Relaxed structures from a DFT study of the etch step (*Ge)2(*GeH)GeF + HCl(g) → (*Ge)(*GeH)GeClF + *GeH (HCl breaking the Ge-Ge back bond) on Ge(100)-(2×1), with one H on each dimer atom

They can include metastable forms, forms that only their symmetry keeps from distorting, and reference structures, such as a clean host or a free molecule. Many lattices were held, and may come from another functional. Learned potentials proposed many of the starting structures, and made any amorphous part.

A slab (1 Cl, 1 F, 56 Ge and 24 H atoms), relaxed in r2SCAN+rVV10 with the first 32 atoms held:
82
Lattice="11.3135 0 0 0 11.3135 0 0 0 25" pbc="T T F"
H 3.677 0.849 6.007
H 9.331 0.846 6
H 4.808 1.98 6.007
H 10.467 1.982 6
H 0.846 3.674 6
H 6.505 3.677 6.007
H 1.982 4.811 6
H 7.637 4.808 6.007
H 3.674 6.503 6
H 9.334 6.505 6.007
H 4.811 7.639 6
H 10.465 7.637 6.007
H 0.849 9.334 6.007
H 6.503 9.331 6
H 1.98 10.465 6.007
H 7.639 10.467 6
Ge 2.828 0 6.937
Ge 8.485 0 6.937
Ge 0 2.828 6.937
Ge 5.657 2.828 6.937
Ge 2.828 5.657 6.937
Ge 8.485 5.657 6.937
Ge 0 8.485 6.937
Ge 5.657 8.485 6.937
Ge 1.414 1.414 8.352
Ge 7.071 1.414 8.352
Ge 4.243 4.243 8.352
Ge 9.899 4.243 8.352
Ge 1.414 7.071 8.352
Ge 7.071 7.071 8.352
Ge 4.243 9.899 8.352
Ge 9.899 9.899 8.352
Ge 11.294 0.019 9.763
Ge 8.51 2.803 9.765
Ge 2.803 2.856 9.762
Ge 0.019 5.638 9.761
Ge 5.636 5.676 9.763
Ge 2.853 8.459 9.764
Ge 8.46 8.509 9.763
Ge 5.676 11.297 9.76
Ge 4.241 1.42 11.092
Ge 7.07 4.239 11.096
Ge 9.9 7.075 11.094
Ge 1.414 9.894 11.094
Ge 9.904 1.411 11.264
Ge 1.411 4.249 11.261
Ge 4.24 7.06 11.266
Ge 7.067 9.903 11.256
Ge 5.653 2.832 12.472
Ge 8.49 5.651 12.461
Ge 0.005 8.479 12.469
Ge 2.831 11.311 12.454
Ge 0.01 2.828 12.725
Ge 2.815 5.66 12.738
Ge 5.647 8.491 12.714
Ge 8.487 11.306 12.721
Ge 1.502 1.331 14.016
Ge 6.991 1.478 14.017
Ge 4.281 4.141 14.036
Ge 9.835 4.325 14.024
Ge 7.168 7.026 14.005
Ge 1.334 7.156 14.048
Ge 9.981 9.818 14.02
Ge 4.154 9.974 14.017
Ge 6.233 5.088 15.172
Ge 5.136 0.509 15.282
Ge 3.362 2.263 15.306
Ge 7.997 3.316 15.28
Ge 10.784 6.188 15.302
Ge 9.023 7.96 15.294
Ge 2.295 9.029 15.298
Ge 0.527 10.792 15.278
H 5.522 0.124 16.729
H 8.62 8.345 16.735
H 0.143 11.181 16.724
H 2.981 2.618 16.755
H 8.321 2.991 16.754
H 11.134 5.804 16.756
H 2.681 8.694 16.751
F 5.812 5.527 16.874
H 4.151 5.631 17.202
Cl 2.844 5.662 17.235

A slab (1 Cl, 1 F, 56 Ge and 24 H atoms), relaxed in r2SCAN+rVV10 with the first 32 atoms held:
82
Lattice="11.3135 0 0 0 11.3135 0 0 0 25" pbc="T T F"
H 3.677 0.849 6.007
H 9.331 0.846 6
H 4.808 1.98 6.007
H 10.467 1.982 6
H 0.846 3.674 6
H 6.505 3.677 6.007
H 1.982 4.811 6
H 7.637 4.808 6.007
H 3.674 6.503 6
H 9.334 6.505 6.007
H 4.811 7.639 6
H 10.465 7.637 6.007
H 0.849 9.334 6.007
H 6.503 9.331 6
H 1.98 10.465 6.007
H 7.639 10.467 6
Ge 2.828 0 6.937
Ge 8.485 0 6.937
Ge 0 2.828 6.937
Ge 5.657 2.828 6.937
Ge 2.828 5.657 6.937
Ge 8.485 5.657 6.937
Ge 0 8.485 6.937
Ge 5.657 8.485 6.937
Ge 1.414 1.414 8.352
Ge 7.071 1.414 8.352
Ge 4.243 4.243 8.352
Ge 9.899 4.243 8.352
Ge 1.414 7.071 8.352
Ge 7.071 7.071 8.352
Ge 4.243 9.899 8.352
Ge 9.899 9.899 8.352
Ge 11.293 0.021 9.762
Ge 8.508 2.805 9.766
Ge 2.804 2.853 9.763
Ge 0.017 5.636 9.76
Ge 5.636 5.68 9.764
Ge 2.853 8.462 9.764
Ge 8.457 8.511 9.763
Ge 5.675 11.296 9.76
Ge 4.239 1.414 11.096
Ge 7.073 4.246 11.096
Ge 9.896 7.074 11.091
Ge 1.419 9.901 11.094
Ge 9.9 1.41 11.264
Ge 1.409 4.247 11.256
Ge 4.25 7.076 11.266
Ge 7.062 9.903 11.26
Ge 5.658 2.83 12.462
Ge 8.481 5.664 12.47
Ge 0 8.486 12.455
Ge 2.835 11.308 12.469
Ge 0.003 2.83 12.721
Ge 2.817 5.67 12.715
Ge 5.651 8.501 12.741
Ge 8.48 11.307 12.722
Ge 1.496 1.337 14.015
Ge 6.988 1.486 14.023
Ge 4.282 4.152 14.007
Ge 9.831 4.327 14.018
Ge 7.174 7.038 14.036
Ge 1.336 7.164 14.021
Ge 9.979 9.816 14.014
Ge 4.154 9.982 14.052
Ge 6.216 5.093 15.173
Ge 5.127 0.536 15.3
Ge 3.352 2.293 15.294
Ge 7.99 3.328 15.283
Ge 10.801 6.182 15.285
Ge 9.049 7.957 15.307
Ge 2.279 9.024 15.303
Ge 0.518 10.795 15.274
H 2.965 2.696 16.733
H 11.186 5.795 16.731
H 0.126 11.182 16.719
H 5.513 0.19 16.754
H 8.317 2.999 16.755
H 8.693 8.339 16.756
H 2.612 8.637 16.757
F 5.779 5.52 16.874
H 5.682 7.179 17.198
Cl 5.652 8.486 17.245

A slab (1 Cl, 1 F, 56 Ge and 24 H atoms), relaxed in r2SCAN+rVV10 with the first 32 atoms held:
82
Lattice="11.3135 0 0 0 11.3135 0 0 0 25" pbc="T T F"
H 3.677 0.849 6.007
H 9.331 0.846 6
H 4.808 1.98 6.007
H 10.467 1.982 6
H 0.846 3.674 6
H 6.505 3.677 6.007
H 1.982 4.811 6
H 7.637 4.808 6.007
H 3.674 6.503 6
H 9.334 6.505 6.007
H 4.811 7.639 6
H 10.465 7.637 6.007
H 0.849 9.334 6.007
H 6.503 9.331 6
H 1.98 10.465 6.007
H 7.639 10.467 6
Ge 2.828 0 6.937
Ge 8.485 0 6.937
Ge 0 2.828 6.937
Ge 5.657 2.828 6.937
Ge 2.828 5.657 6.937
Ge 8.485 5.657 6.937
Ge 0 8.485 6.937
Ge 5.657 8.485 6.937
Ge 1.414 1.414 8.352
Ge 7.071 1.414 8.352
Ge 4.243 4.243 8.352
Ge 9.899 4.243 8.352
Ge 1.414 7.071 8.352
Ge 7.071 7.071 8.352
Ge 4.243 9.899 8.352
Ge 9.899 9.899 8.352
Ge 5.666 0.008 9.753
Ge 11.288 0.021 9.761
Ge 8.499 2.805 9.766
Ge 2.814 2.851 9.773
Ge 0.036 5.629 9.769
Ge 5.632 5.674 9.764
Ge 2.85 8.45 9.76
Ge 8.466 8.503 9.757
Ge 4.246 1.43 11.129
Ge 7.047 4.226 11.104
Ge 9.898 7.055 11.09
Ge 1.409 9.884 11.08
Ge 7.072 9.934 11.206
Ge 9.893 1.417 11.26
Ge 1.439 4.242 11.286
Ge 4.247 7.065 11.267
Ge 8.469 5.639 12.447
Ge 2.813 11.298 12.445
Ge 5.664 2.835 12.539
Ge -0.001 8.468 12.454
Ge 5.649 8.556 12.645
Ge 11.307 2.83 12.721
Ge 8.484 11.292 12.709
Ge 2.854 5.661 12.786
Ge 7.185 7.119 13.881
Ge 1.448 1.289 13.989
Ge 6.989 1.423 14.048
Ge 9.813 4.334 14.016
Ge 1.315 7.147 14.041
Ge 9.969 9.793 14.009
Ge 4.147 9.969 14.004
Ge 4.27 4.088 14.144
H 6.225 6.194 14.652
Ge 5.095 0.481 15.313
Ge 3.27 2.187 15.314
Ge 8.136 3.16 15.341
Ge 10.752 6.194 15.303
Ge 8.983 7.961 15.287
Ge 2.29 9.009 15.284
Ge 0.504 10.759 15.272
Ge 6.031 4.348 15.917
H 5.471 0.06 16.748
H 2.824 2.539 16.745
H 8.674 2.658 16.7
H 8.554 8.357 16.714
H 2.684 8.641 16.731
H 0.125 11.163 16.715
H 11.12 5.804 16.752
F 5.486 3.057 17.027
Cl 6.06 5.972 17.367

A slab (1 Cl, 1 F, 56 Ge and 24 H atoms), relaxed in r2SCAN+rVV10 with the first 32 atoms held:
82
Lattice="11.3135 0 0 0 11.3135 0 0 0 25" pbc="T T F"
H 3.677 0.848 6.007
H 9.331 0.846 6
H 4.808 1.98 6.007
H 10.467 1.982 6
H 0.846 3.674 6
H 6.505 3.677 6.007
H 1.982 4.811 6
H 7.637 4.808 6.007
H 3.674 6.503 6
H 9.334 6.505 6.007
H 4.811 7.639 6
H 10.465 7.637 6.007
H 0.848 9.334 6.007
H 6.503 9.331 6
H 1.98 10.465 6.007
H 7.639 10.467 6
Ge 2.828 0 6.937
Ge 8.485 0 6.937
Ge 0 2.828 6.937
Ge 5.657 2.828 6.937
Ge 2.828 5.657 6.937
Ge 8.485 5.657 6.937
Ge 0 8.485 6.937
Ge 5.657 8.485 6.937
Ge 1.414 1.414 8.352
Ge 7.071 1.414 8.352
Ge 4.243 4.243 8.352
Ge 9.899 4.243 8.352
Ge 1.414 7.071 8.352
Ge 7.071 7.071 8.352
Ge 4.243 9.899 8.352
Ge 9.899 9.899 8.352
Ge 11.293 0.024 9.763
Ge 2.81 2.849 9.758
Ge 8.511 2.813 9.768
Ge 11.304 5.648 9.756
Ge 5.64 5.682 9.766
Ge 2.862 8.463 9.761
Ge 8.463 8.5 9.775
Ge 5.683 11.278 9.769
Ge 4.256 1.415 11.091
Ge 7.089 4.265 11.107
Ge 9.881 7.067 11.134
Ge 1.428 9.903 11.083
Ge 1.379 4.242 11.21
Ge 9.898 1.418 11.264
Ge 4.247 7.066 11.27
Ge 7.068 9.874 11.286
Ge 5.675 2.841 12.448
Ge 8.48 5.645 12.547
Ge 0.017 8.498 12.451
Ge 2.846 11.312 12.458
Ge 8.484 0.003 12.722
Ge 0.022 2.828 12.715
Ge 2.758 5.664 12.651
Ge 5.652 8.458 12.788
Ge 4.197 4.124 13.883
Ge 1.522 1.344 14.014
Ge 6.98 1.498 14.018
Ge 1.344 7.164 14.013
Ge 10.025 9.862 13.993
Ge 4.165 9.994 14.045
Ge 9.89 4.32 14.06
Ge 7.225 7.042 14.146
H 5.121 5.086 14.654
Ge 5.122 0.557 15.304
Ge 3.356 2.326 15.292
Ge 10.83 6.218 15.322
Ge 9.125 8.043 15.319
Ge 2.304 9.022 15.292
Ge 0.554 10.809 15.276
Ge 8.147 3.177 15.35
Ge 6.96 5.285 15.923
H 8.643 2.637 16.711
H 2.963 2.754 16.72
H 8.768 8.491 16.748
H 2.673 8.63 16.739
H 0.148 11.189 16.718
H 5.513 0.187 16.752
H 11.25 5.842 16.757
F 8.25 5.828 17.035
Cl 5.333 5.265 17.371
